Relaxed structures: PbAt2

Sheets with different numbers of (0001) layers were taken from layered PbAt2, stacked as in the bulk. Each sheet stands free in vacuum, and its atoms and in-plane lattice relaxed.

PbAt2 (P63mc), relaxed in rVV10:
{"group": "P6_3mc", "cell": {"a": 4.663, "c": 14.411}, "sites": [["At", "2a", 0, 0, 0.1396], ["At", "2b", "1/3", "2/3", 0.3606], ["Pb", "2b", "1/3", "2/3", 0.9999]]}

A sheet of PbAt2 (P63mc), 1 layer, relaxed in r2SCAN+rVV10:
3
Lattice="4.6081 0 0 -2.3041 3.9907 0 0 0 17.0258" pbc="T T F"
At 2.304 1.33 6.539
Pb 0 2.66 8.513
At 0 0 10.487

A sheet of PbAt2 (P63mc), 1 layer, relaxed in rVV10:
3
Lattice="4.6446 0 0 -2.3223 4.0223 0 0 0 17.0258" pbc="T T F"
At 2.322 1.341 6.494
Pb 0 2.682 8.513
At 0 0 10.532

A sheet of PbAt2 (P63mc), 2 layers, relaxed in r2SCAN+rVV10:
6
Lattice="4.607 0 0 -2.3035 3.9898 0 0 0 24.2227" pbc="T T F"
At 2.304 1.33 6.492
Pb 0 2.66 8.466
At 0 0 10.443
At 0 2.66 13.78
Pb 2.304 1.33 15.756
At 0 0 17.729

A sheet of PbAt2 (P63mc), 2 layers, relaxed in rVV10:
6
Lattice="4.6492 0 0 -2.3246 4.0264 0 0 0 24.2227" pbc="T T F"
At 2.325 1.342 6.478
Pb 0 2.684 8.496
At 0 0 10.514
At 0 2.684 13.708
Pb 2.325 1.342 15.726
At 0 0 17.745

A sheet of PbAt2 (P63mc), 4 layers, relaxed in r2SCAN+rVV10:
12
Lattice="4.6082 0 0 -2.3041 3.9908 0 0 0 38.6166" pbc="T T F"
At 2.304 1.33 6.427
Pb 0 2.661 8.4
At 0 0 10.376
At 0 2.661 13.701
Pb 2.304 1.33 15.675
At 0 0 17.649
At 2.304 1.33 20.967
Pb 0 2.661 22.941
At 0 0 24.915
At 0 2.661 28.242
Pb 2.304 1.33 30.216
At 0 0 32.188

A sheet of PbAt2 (P63mc), 4 layers, relaxed in rVV10:
12
Lattice="4.6541 0 0 -2.327 4.0305 0 0 0 38.6166" pbc="T T F"
At 2.327 1.344 6.486
Pb 0 2.687 8.502
At 0 0 10.517
At 0 2.687 13.693
Pb 2.327 1.344 15.708
At 0 0 17.723
At 2.327 1.344 20.893
Pb 0 2.687 22.908
At 0 0 24.923
At 0 2.687 28.1
Pb 2.327 1.344 30.115
At 0 0 32.13
